Relaxed surfaces of BTi2NPt (R-3m)

Miller indices refer to the conventional cell with roughly a = 3.0 Å, c = 42.7 Å. A slab's termination, or an adsorbate's site, needn't be the most stable one. Unless it was free, the lattice is the bulk crystal's, which may come from another functional.

A (0001) slab (2 B, 2 N, 2 Pt and 4 Ti atoms), relaxed in r2SCAN:
10
Lattice="2.9815 0 0 -1.4908 2.5821 0 0 0 26.7809" pbc="T T F"
Pt 0 0 7.405
Ti 0 1.721 9.386
N 1.491 0.861 10.476
Ti 0 0 11.756
B 1.491 0.861 13.405
B 0 1.721 13.376
Ti 0 0 15.025
N 0 1.721 16.305
Ti 1.491 0.861 17.395
Pt 0 0 19.376
